Relaxed structures from a DFT study of these cases:
- (benzene)(1,3-cyclohexadiene)ruthenium adsorbed on a full inhibitor layer of acetylacetone (enol) (bound by Hacac → C5H7O2* + ½ H2; 3.4 per nm²) on bare TiN(100)
- the reaction [C5H7O2]* + Ru(C6H6)(chd) → [C5H7O2]Ru(C6H6)* + chd (Ru(C6H6)(chd) = (benzene)(1,3-cyclohexadiene)ruthenium) at a full inhibitor layer of acetylacetone (enol) (bound by Hacac → C5H7O2* + ½ H2; 3.4 per nm²) on bare TiN(100)
- the reaction Ru(C6H6)(chd) → Ru(chd)* + C6H6* (Ru(C6H6)(chd) = (benzene)(1,3-cyclohexadiene)ruthenium) at a full inhibitor layer of acetylacetone (enol) (bound by Hacac → C5H7O2* + ½ H2; 3.4 per nm²) on bare TiN(100)
- (benzene)(1,3-cyclohexadiene)ruthenium adsorbed on a full inhibitor layer of acetylacetone (enol) (bound by Hacac → C5H7O2* + ½ H2; 3.4 per nm²), less one molecule per cell, on bare TiN(100)
- the reaction Ru(C6H6)(chd) → Ru(chd)* + C6H6* (Ru(C6H6)(chd) = (benzene)(1,3-cyclohexadiene)ruthenium) at a full inhibitor layer of acetylacetone (enol) (bound by Hacac → C5H7O2* + ½ H2; 3.4 per nm²), less one molecule per cell, on bare TiN(100)
- the reaction [C5H7O2]* + Ru(C6H6)(chd) → [C5H7O2]Ru(C6H6)* + chd (Ru(C6H6)(chd) = (benzene)(1,3-cyclohexadiene)ruthenium) at a full inhibitor layer of acetylacetone (enol) (bound by Hacac → C5H7O2* + ½ H2; 3.4 per nm²), less one molecule per cell, on bare TiN(100)

They can include metastable forms and reference structures, such as a clean host or a free molecule. Learned potentials proposed many of the starting structures, and made any amorphous part.

A slab (C37H49N80O10RuTi80), relaxed in r2SCAN+rVV10 with the first 80 atoms held:
257
Lattice="13.3585 0 0 0 13.3585 0 0 0 30" pbc="T T F"
N 0 0 6
N 6.679 0 6
Ti 4.676 0.668 6
Ti 11.355 0.668 6
N 2.672 1.336 6
N 9.351 1.336 6
Ti 0.668 2.004 6
Ti 7.347 2.004 6
N 5.343 2.672 6
N 12.023 2.672 6
Ti 3.34 3.34 6
Ti 10.019 3.34 6
N 1.336 4.008 6
N 8.015 4.008 6
Ti 6.011 4.676 6
Ti 12.691 4.676 6
N 4.008 5.343 6
N 10.687 5.343 6
Ti 2.004 6.011 6
Ti 8.683 6.011 6
N 0 6.679 6
N 6.679 6.679 6
Ti 4.676 7.347 6
Ti 11.355 7.347 6
N 2.672 8.015 6
N 9.351 8.015 6
Ti 0.668 8.683 6
Ti 7.347 8.683 6
N 5.343 9.351 6
N 12.023 9.351 6
Ti 3.34 10.019 6
Ti 10.019 10.019 6
N 1.336 10.687 6
N 8.015 10.687 6
Ti 6.011 11.355 6
Ti 12.691 11.355 6
N 4.008 12.023 6
N 10.687 12.023 6
Ti 2.004 12.691 6
Ti 8.683 12.691 6
Ti 0 0 8.112
Ti 6.679 0 8.112
N 4.676 0.668 8.112
N 11.355 0.668 8.112
Ti 2.672 1.336 8.112
Ti 9.351 1.336 8.112
N 0.668 2.004 8.112
N 7.347 2.004 8.112
Ti 5.343 2.672 8.112
Ti 12.023 2.672 8.112
N 3.34 3.34 8.112
N 10.019 3.34 8.112
Ti 1.336 4.008 8.112
Ti 8.015 4.008 8.112
N 6.011 4.676 8.112
N 12.691 4.676 8.112
Ti 4.008 5.343 8.112
Ti 10.687 5.343 8.112
N 2.004 6.011 8.112
N 8.683 6.011 8.112
Ti 0 6.679 8.112
Ti 6.679 6.679 8.112
N 4.676 7.347 8.112
N 11.355 7.347 8.112
Ti 2.672 8.015 8.112
Ti 9.351 8.015 8.112
N 0.668 8.683 8.112
N 7.347 8.683 8.112
Ti 5.343 9.351 8.112
Ti 12.023 9.351 8.112
N 3.34 10.019 8.112
N 10.019 10.019 8.112
Ti 1.336 10.687 8.112
Ti 8.015 10.687 8.112
N 6.011 11.355 8.112
N 12.691 11.355 8.112
Ti 4.008 12.023 8.112
Ti 10.687 12.023 8.112
N 2.004 12.691 8.112
N 8.683 12.691 8.112
N 0.001 0.002 10.246
N 6.679 0.005 10.239
Ti 4.645 0.663 10.213
Ti 11.325 0.65 10.224
Ti 0.697 2.008 10.236
Ti 7.377 2.014 10.23
N 5.345 2.676 10.235
N 12.024 2.669 10.239
Ti 3.308 3.34 10.229
Ti 9.99 3.333 10.234
Ti 6.047 4.692 10.225
Ti 12.726 4.681 10.224
N 4.007 5.342 10.242
N 10.688 5.338 10.243
Ti 1.976 6.021 10.23
Ti 8.654 5.995 10.221
Ti 11.376 7.341 10.224
Ti 4.669 7.352 10.23
N 9.356 8.013 10.237
Ti 0.685 8.673 10.229
Ti 7.339 8.655 10.209
N 5.336 9.353 10.237
N 12.026 9.35 10.239
Ti 3.313 10.026 10.227
Ti 10.024 10.045 10.206
N 8.007 10.688 10.234
Ti 5.988 11.361 10.22
Ti 12.695 11.352 10.235
Ti 2.026 12.68 10.23
Ti 8.711 12.704 10.216
N 2.672 1.333 10.264
N 9.354 1.337 10.262
N 1.336 4.009 10.27
N 8.016 4.006 10.268
N 6.671 6.681 10.26
N 13.356 6.683 10.264
N 2.674 8.015 10.265
N 1.329 10.687 10.269
N 4.008 12.018 10.255
N 10.695 12.02 10.256
Ti 5.355 2.675 12.207
Ti 12.029 2.668 12.214
Ti 10.686 5.349 12.22
Ti 4.011 5.355 12.218
Ti 9.345 8.019 12.211
Ti 5.346 9.35 12.221
Ti 12.013 9.356 12.225
Ti 8.015 10.685 12.208
Ti 0.003 13.346 12.229
Ti 6.683 13.355 12.219
N 4.704 0.673 12.29
N 11.381 0.668 12.319
N 3.359 3.349 12.333
N 10.039 3.347 12.345
N 5.988 4.674 12.33
N 12.667 4.667 12.327
N 2.018 6.007 12.309
N 8.704 6.022 12.328
N 4.676 7.351 12.331
N 0.649 8.691 12.304
N 7.352 8.707 12.34
N 3.351 10.018 12.3
N 10.004 9.999 12.331
N 6.033 11.351 12.346
N 12.686 11.356 12.345
N 1.992 12.698 12.321
N 8.658 12.678 12.324
Ti 2.674 1.346 12.389
Ti 9.346 1.339 12.395
N 0.657 1.989 12.368
N 7.332 1.99 12.358
Ti 1.338 4.015 12.434
Ti 8.008 4.014 12.432
Ti 0 6.679 12.418
Ti 6.681 6.679 12.415
N 11.328 7.357 12.354
Ti 2.663 8.019 12.426
Ti 1.326 10.677 12.437
Ti 3.994 12.026 12.38
Ti 10.662 12.023 12.397
O 9.631 1.173 14.389
O 3.037 1.251 14.402
O 7.892 4.045 14.424
O 1.257 4.071 14.419
O 6.751 6.713 14.378
O 13.34 6.657 14.372
O 2.672 8.067 14.373
O 1.39 10.641 14.397
O 10.608 11.873 14.41
O 4.109 11.994 14.374
H 11.961 2.961 14.802
H 5.343 3.209 14.82
C 4.073 1.481 15.099
H 3.626 3.584 15.095
C 10.609 1.337 15.185
H 10.309 3.466 15.175
C 4.835 12.473 15.3
C 11.083 2.745 15.431
C 4.44 2.92 15.38
H 6.436 11.088 15.365
C 11.122 12.284 15.495
C 4.902 0.476 15.625
C 0.826 4.098 15.616
C 13.181 6.401 15.601
C 7.009 6.627 15.618
C 2.802 8.327 15.609
C 1.862 10.659 15.579
C 7.696 4.218 15.665
H 2.176 12.745 15.735
C 11.255 0.279 15.838
H 0.805 1.974 15.831
H 12.441 10.671 15.909
H 7.89 2.109 15.958
H 4.229 6.778 15.952
H 11.603 7.784 15.962
C 5.669 11.478 16.046
H 5.974 8.427 16.146
H 7.722 8.571 16.064
C 0.181 5.19 16.212
C 2.472 9.556 16.2
C 7.37 5.444 16.268
H 5.029 10.634 16.316
C 1.713 11.952 16.328
H 5.644 0.773 16.357
C 1.049 2.852 16.433
H 4.702 3.061 16.432
C 3.353 7.206 16.447
C 12.556 7.498 16.417
C 6.906 7.915 16.39
H 13.206 8.378 16.379
C 11.627 11.206 16.409
H 0.657 12.212 16.42
H 11.429 2.89 16.455
H 2.602 6.412 16.507
C 7.879 3.015 16.561
H 10.824 10.484 16.57
H 11.886 0.522 16.686
H 2.105 2.758 16.698
H 8.26 13.014 16.756
H 6.137 11.889 16.938
H 8.837 3.088 17.086
H 2.719 9.67 17.249
H 8.084 10.568 17.241
H 7.098 2.961 17.321
H 13.29 5.087 17.26
H 2.164 11.917 17.319
H 0.463 2.854 17.352
H 7.398 5.469 17.351
H 11.966 11.582 17.373
H 12.395 7.216 17.456
H 3.614 7.524 17.456
H 6.979 7.774 17.468
C 8.648 12.613 17.686
C 8.548 11.234 17.955
H 4.343 12.813 18.107
H 9.244 1.193 18.446
C 9.214 0.13 18.645
H 4.763 10.645 18.799
H 5.892 1.157 18.977
C 9.04 10.728 19.193
C 4.547 12.772 19.178
H 8.926 9.676 19.422
C 5.804 0.203 19.496
Ru 7.594 12.334 19.643
C 4.701 11.324 19.655
H 3.688 13.251 19.667
C 9.706 12.978 19.872
C 9.656 11.586 20.129
H 3.827 11.005 20.238
C 5.962 11.177 20.481
H 10.129 0.292 20.609
C 6.309 0.167 20.837
H 6.185 10.159 20.794
H 10.021 11.191 21.068
H 6.688 1.029 21.375
C 6.373 12.211 21.383
H 6.815 12.02 22.355

A slab (C37H49N80O10RuTi80), relaxed in r2SCAN+rVV10 with the first 80 atoms held:
257
Lattice="13.3585 0 0 0 13.3585 0 0 0 30" pbc="T T F"
N 0 0 6
N 6.679 0 6
Ti 4.676 0.668 6
Ti 11.355 0.668 6
N 2.672 1.336 6
N 9.351 1.336 6
Ti 0.668 2.004 6
Ti 7.347 2.004 6
N 5.343 2.672 6
N 12.023 2.672 6
Ti 3.34 3.34 6
Ti 10.019 3.34 6
N 1.336 4.008 6
N 8.015 4.008 6
Ti 6.011 4.676 6
Ti 12.691 4.676 6
N 4.008 5.343 6
N 10.687 5.343 6
Ti 2.004 6.011 6
Ti 8.683 6.011 6
N 0 6.679 6
N 6.679 6.679 6
Ti 4.676 7.347 6
Ti 11.355 7.347 6
N 2.672 8.015 6
N 9.351 8.015 6
Ti 0.668 8.683 6
Ti 7.347 8.683 6
N 5.343 9.351 6
N 12.023 9.351 6
Ti 3.34 10.019 6
Ti 10.019 10.019 6
N 1.336 10.687 6
N 8.015 10.687 6
Ti 6.011 11.355 6
Ti 12.691 11.355 6
N 4.008 12.023 6
N 10.687 12.023 6
Ti 2.004 12.691 6
Ti 8.683 12.691 6
Ti 0 0 8.112
Ti 6.679 0 8.112
N 4.676 0.668 8.112
N 11.355 0.668 8.112
Ti 2.672 1.336 8.112
Ti 9.351 1.336 8.112
N 0.668 2.004 8.112
N 7.347 2.004 8.112
Ti 5.343 2.672 8.112
Ti 12.023 2.672 8.112
N 3.34 3.34 8.112
N 10.019 3.34 8.112
Ti 1.336 4.008 8.112
Ti 8.015 4.008 8.112
N 6.011 4.676 8.112
N 12.691 4.676 8.112
Ti 4.008 5.343 8.112
Ti 10.687 5.343 8.112
N 2.004 6.011 8.112
N 8.683 6.011 8.112
Ti 0 6.679 8.112
Ti 6.679 6.679 8.112
N 4.676 7.347 8.112
N 11.355 7.347 8.112
Ti 2.672 8.015 8.112
Ti 9.351 8.015 8.112
N 0.668 8.683 8.112
N 7.347 8.683 8.112
Ti 5.343 9.351 8.112
Ti 12.023 9.351 8.112
N 3.34 10.019 8.112
N 10.019 10.019 8.112
Ti 1.336 10.687 8.112
Ti 8.015 10.687 8.112
N 6.011 11.355 8.112
N 12.691 11.355 8.112
Ti 4.008 12.023 8.112
Ti 10.687 12.023 8.112
N 2.004 12.691 8.112
N 8.683 12.691 8.112
N 6.676 0.007 10.233
Ti 4.643 0.657 10.208
Ti 11.326 0.663 10.205
N 9.349 1.343 10.245
Ti 0.7 2.005 10.22
Ti 7.368 2.019 10.213
N 5.341 2.675 10.228
N 12.021 2.672 10.234
Ti 3.31 3.333 10.219
Ti 9.982 3.342 10.226
Ti 6.046 4.697 10.22
Ti 12.721 4.683 10.222
N 4.005 5.34 10.234
N 10.687 5.345 10.244
Ti 1.97 6.012 10.224
Ti 8.657 6.014 10.227
Ti 4.668 7.352 10.222
Ti 0.686 8.667 10.237
Ti 7.362 8.655 10.231
N 5.339 9.349 10.236
Ti 3.309 10.028 10.225
Ti 10.024 10.043 10.242
Ti 12.705 11.335 10.242
Ti 5.99 11.355 10.209
Ti 2.029 12.671 10.226
Ti 8.702 12.698 10.216
N 0.004 13.356 10.24
N 2.672 1.326 10.255
N 1.334 4.005 10.256
N 8.011 4.015 10.267
N 6.67 6.685 10.266
N 13.351 6.68 10.277
Ti 11.367 7.358 10.251
N 2.672 8.01 10.255
N 9.359 8.021 10.266
N 12.031 9.35 10.267
N 1.333 10.681 10.279
N 8.008 10.688 10.255
N 4.011 12.014 10.256
N 10.698 12.026 10.261
Ti 6.677 0.01 12.209
Ti 5.344 2.672 12.197
Ti 12.023 2.667 12.201
Ti 4.002 5.344 12.207
Ti 10.687 5.338 12.218
Ti 5.338 9.341 12.221
Ti 0.014 13.347 12.212
N 4.703 0.671 12.292
N 11.371 0.684 12.301
N 0.652 1.976 12.344
N 7.318 2 12.332
N 3.357 3.335 12.326
N 10.03 3.359 12.33
N 5.973 4.672 12.318
N 12.667 4.654 12.34
N 2.011 5.982 12.298
N 8.687 6.028 12.334
N 4.669 7.342 12.304
Ti 9.336 8.017 12.328
N 0.657 8.678 12.339
Ti 12.081 9.348 12.301
N 3.361 10.004 12.3
N 10.017 10.045 12.276
Ti 7.961 10.708 12.26
N 6.031 11.354 12.339
N 12.72 11.376 12.349
N 1.997 12.684 12.321
N 8.656 12.704 12.322
Ti 2.679 1.326 12.373
Ti 9.311 1.355 12.357
Ti 1.349 3.985 12.392
Ti 7.99 4.028 12.424
Ti 0 6.627 12.438
Ti 6.653 6.686 12.431
N 11.353 7.34 12.355
Ti 2.665 8.001 12.391
N 7.334 8.706 12.365
Ti 4.013 12.021 12.381
Ti 10.668 12.069 12.387
Ti 1.375 10.68 12.475
H 9.49 7.247 14.285
O 2.67 7.898 14.307
Ru 10.258 10.15 14.313
O 2.986 1.129 14.375
O 9.392 1.43 14.354
O 1.3 3.94 14.361
O 7.765 4.102 14.404
O 6.477 6.711 14.435
O 4.2 11.934 14.385
O 10.697 12.232 14.443
O 13.353 6.537 14.532
O 1.6 10.574 14.463
H 5.096 3.219 14.841
H 11.808 7.879 14.847
C 9.619 8.172 14.87
H 11.449 3.534 15.027
C 3.972 1.414 15.122
C 10.301 1.747 15.174
H 3.379 3.475 15.153
H 9.717 3.821 15.197
C 10.975 8.433 15.249
H 12.977 11.425 15.249
H 7.601 8.522 15.317
H 6.631 11.223 15.289
C 4.903 12.464 15.3
C 11.411 12.867 15.321
H 0.62 1.636 15.382
C 4.235 2.863 15.424
C 10.535 3.191 15.525
C 0.7 3.758 15.469
C 7.279 4.073 15.581
C 2.639 7.99 15.568
C 2.08 10.431 15.635
C 4.844 0.454 15.663
C 11.192 0.82 15.713
H 7.434 1.946 15.703
C 13.246 6.104 15.717
C 6.3 6.387 15.65
H 3.74 6.198 15.931
C 8.512 8.314 15.875
C 12.606 12.206 15.91
H 2.147 12.558 15.921
C 5.863 11.547 16.002
C 0.845 2.413 16.115
C 0.017 4.763 16.132
H 2.028 6.024 16.102
H 5.12 8.143 16.05
C 11.155 9.537 16.126
H 0.02 12.955 16.058
C 6.621 5.14 16.2
C 2.457 9.21 16.222
C 2.851 6.705 16.309
H 5.333 10.645 16.321
H 5.547 0.796 16.41
H 11.892 1.202 16.44
H 1.88 2.259 16.419
C 7.448 2.804 16.374
H 8.373 7.349 16.375
H 12.154 9.851 16.383
H 4.51 3.014 16.469
C 9.961 10.238 16.466
C 2.2 11.65 16.518
H 10.727 3.315 16.593
C 5.741 7.429 16.591
H 13.346 8.076 16.562
H 8.415 2.801 16.883
C 13.033 7.079 16.853
C 8.767 9.429 16.892
H 10.072 11.215 16.934
H 12.389 11.777 16.891
H 6.353 12.017 16.854
H 0.204 2.316 16.991
H 7.888 10.07 16.981
H 6.677 2.713 17.138
H 13.059 4.551 17.147
H 11.981 7.112 17.145
H 6.547 7.985 17.067
H 3.149 11.632 17.055
H 6.322 4.979 17.229
H 2.641 9.231 17.29
H 1.409 11.655 17.273
H 2.931 6.846 17.386
H 5.165 6.966 17.389
H 0.25 6.762 17.724
H 8.945 9.008 17.892
H 2.418 1.318 18.58
H 1.934 3.752 18.583
C 3.186 2.026 18.869
C 2.914 3.39 18.874
H 4.661 0.504 19.211
C 4.449 1.567 19.223
C 3.906 4.293 19.238
H 3.694 5.356 19.245
C 5.441 2.471 19.587
C 5.169 3.835 19.595
H 6.426 2.114 19.862
H 5.942 4.541 19.879

A slab (C25H35N80O10Ti80), relaxed in r2SCAN+rVV10 with the first 80 atoms held:
230
Lattice="13.3585 0 0 0 13.3585 0 0 0 25" pbc="T T F"
N 0 0 6
N 6.679 0 6
Ti 4.676 0.668 6
Ti 11.355 0.668 6
N 2.672 1.336 6
N 9.351 1.336 6
Ti 0.668 2.004 6
Ti 7.347 2.004 6
N 5.343 2.672 6
N 12.023 2.672 6
Ti 3.34 3.34 6
Ti 10.019 3.34 6
N 1.336 4.008 6
N 8.015 4.008 6
Ti 6.011 4.676 6
Ti 12.691 4.676 6
N 4.008 5.343 6
N 10.687 5.343 6
Ti 2.004 6.011 6
Ti 8.683 6.011 6
N 0 6.679 6
N 6.679 6.679 6
Ti 4.676 7.347 6
Ti 11.355 7.347 6
N 2.672 8.015 6
N 9.351 8.015 6
Ti 0.668 8.683 6
Ti 7.347 8.683 6
N 5.343 9.351 6
N 12.023 9.351 6
Ti 3.34 10.019 6
Ti 10.019 10.019 6
N 1.336 10.687 6
N 8.015 10.687 6
Ti 6.011 11.355 6
Ti 12.691 11.355 6
N 4.008 12.023 6
N 10.687 12.023 6
Ti 2.004 12.691 6
Ti 8.683 12.691 6
Ti 0 0 8.112
Ti 6.679 0 8.112
N 4.676 0.668 8.112
N 11.355 0.668 8.112
Ti 2.672 1.336 8.112
Ti 9.351 1.336 8.112
N 0.668 2.004 8.112
N 7.347 2.004 8.112
Ti 5.343 2.672 8.112
Ti 12.023 2.672 8.112
N 3.34 3.34 8.112
N 10.019 3.34 8.112
Ti 1.336 4.008 8.112
Ti 8.015 4.008 8.112
N 6.011 4.676 8.112
N 12.691 4.676 8.112
Ti 4.008 5.343 8.112
Ti 10.687 5.343 8.112
N 2.004 6.011 8.112
N 8.683 6.011 8.112
Ti 0 6.679 8.112
Ti 6.679 6.679 8.112
N 4.676 7.347 8.112
N 11.355 7.347 8.112
Ti 2.672 8.015 8.112
Ti 9.351 8.015 8.112
N 0.668 8.683 8.112
N 7.347 8.683 8.112
Ti 5.343 9.351 8.112
Ti 12.023 9.351 8.112
N 3.34 10.019 8.112
N 10.019 10.019 8.112
Ti 1.336 10.687 8.112
Ti 8.015 10.687 8.112
N 6.011 11.355 8.112
N 12.691 11.355 8.112
Ti 4.008 12.023 8.112
Ti 10.687 12.023 8.112
N 2.004 12.691 8.112
N 8.683 12.691 8.112
N 0.001 0.001 10.243
N 6.678 0.005 10.243
Ti 4.641 0.662 10.223
Ti 11.32 0.652 10.225
Ti 0.699 2.004 10.229
Ti 7.376 2.01 10.232
N 5.342 2.675 10.24
N 12.022 2.668 10.236
Ti 3.31 3.335 10.234
Ti 9.99 3.33 10.23
Ti 6.042 4.694 10.224
Ti 12.722 4.682 10.215
N 4.006 5.341 10.245
N 10.687 5.338 10.24
Ti 1.98 6.022 10.23
Ti 8.655 5.999 10.215
Ti 11.378 7.341 10.222
Ti 4.673 7.35 10.232
N 9.359 8.014 10.234
Ti 0.692 8.675 10.228
Ti 7.342 8.656 10.208
N 12.03 9.349 10.238
N 5.34 9.352 10.238
Ti 3.322 10.03 10.227
Ti 10.027 10.047 10.209
N 8.01 10.689 10.237
Ti 5.99 11.361 10.224
Ti 12.697 11.35 10.231
Ti 2.031 12.681 10.23
Ti 8.712 12.706 10.22
N 2.672 1.334 10.269
N 9.351 1.338 10.269
N 1.335 4.01 10.263
N 8.012 4.006 10.26
N -0.001 6.684 10.26
N 6.671 6.681 10.259
N 2.678 8.015 10.267
N 1.333 10.687 10.266
N 4.01 12.019 10.263
N 10.695 12.021 10.26
Ti 5.338 2.676 12.213
Ti 12.012 2.669 12.207
Ti 10.683 5.348 12.219
Ti 4.004 5.357 12.226
Ti 9.35 8.017 12.208
Ti 5.353 9.346 12.224
Ti 12.019 9.352 12.222
Ti 8.021 10.683 12.211
Ti 13.356 13.347 12.219
Ti 6.68 13.354 12.219
N 4.699 0.676 12.328
N 11.378 0.67 12.332
N 0.65 1.995 12.336
N 7.327 1.996 12.343
N 5.984 4.674 12.322
N 12.663 4.671 12.298
N 2.016 6.006 12.32
N 8.707 6.024 12.321
N 4.68 7.346 12.339
N 11.332 7.352 12.349
N 0.656 8.683 12.301
N 7.361 8.702 12.334
N 3.358 10.012 12.301
N 10.013 9.995 12.339
N 12.689 11.351 12.331
N 1.989 12.694 12.31
N 8.662 12.681 12.326
Ti 2.671 1.328 12.431
Ti 9.357 1.329 12.433
N 3.352 3.354 12.365
N 10.036 3.353 12.355
Ti 1.337 3.999 12.388
Ti 8.021 4.003 12.391
Ti 0.012 6.677 12.392
Ti 6.7 6.678 12.409
Ti 2.682 8.025 12.429
Ti 1.343 10.681 12.426
N 6.038 11.345 12.354
Ti 4.006 12.022 12.415
Ti 10.683 12.022 12.415
O 2.764 1.268 14.42
O 9.476 1.289 14.421
O 1.011 4.114 14.4
O 7.771 4.161 14.373
O 13.251 6.721 14.402
O 6.747 6.805 14.417
O 2.634 8.074 14.383
O 1.34 10.634 14.374
O 4.032 12.034 14.374
O 10.614 11.979 14.38
H 12.118 2.127 14.825
H 5.496 2.408 14.861
H 0.473 1.773 15.118
C -0.001 3.869 15.127
H 7.134 1.87 15.226
C 6.865 4.001 15.246
C 12.555 6.224 15.341
C 13.008 2.426 15.4
H 11.077 7.749 15.389
C 6.375 2.602 15.494
C 3.247 1.266 15.596
C 6.376 6.413 15.565
C 2.219 8.071 15.584
C 1.275 10.399 15.618
C 10.471 12.115 15.633
C 4.252 12.322 15.587
C 9.761 1.162 15.652
C 12.535 4.865 15.681
H 3.249 3.395 15.777
H 1.917 5.987 15.78
H 9.701 3.285 15.893
H 5.823 10.917 15.902
C 6.304 5.069 15.961
H 5.199 8.128 16.041
H 13.29 12.019 15.982
C 11.7 7.198 16.1
H 11.567 10.343 16.122
C 3.926 0.19 16.184
C 1.63 9.178 16.215
C 2.418 6.785 16.334
H 9.823 10.188 16.254
C 10.154 13.321 16.266
H 12.733 2.274 16.446
C 3.045 2.523 16.403
H 11.808 4.55 16.418
H 3.481 6.529 16.355
H 4.236 10.376 16.438
C 10.663 10.864 16.447
C 4.906 11.241 16.403
C 9.62 2.393 16.514
H 6.032 2.456 16.518
C 5.966 7.507 16.513
C 0.788 11.542 16.466
H 1.58 12.296 16.526
H 12.356 7.932 16.576
H 2.001 2.605 16.714
H 6.83 8.152 16.692
H 5.751 4.84 16.864
H 11.073 6.724 16.853
H 8.635 2.414 16.99
H 4.224 0.316 17.217
H 10.366 2.409 17.31
H 3.672 2.543 17.294
H 1.434 9.083 17.276
H 10.215 13.334 17.348
H 2.035 6.827 17.353
H 5.136 11.558 17.418
H 5.602 7.13 17.468
H 10.714 11.06 17.517
H 0.521 11.233 17.476
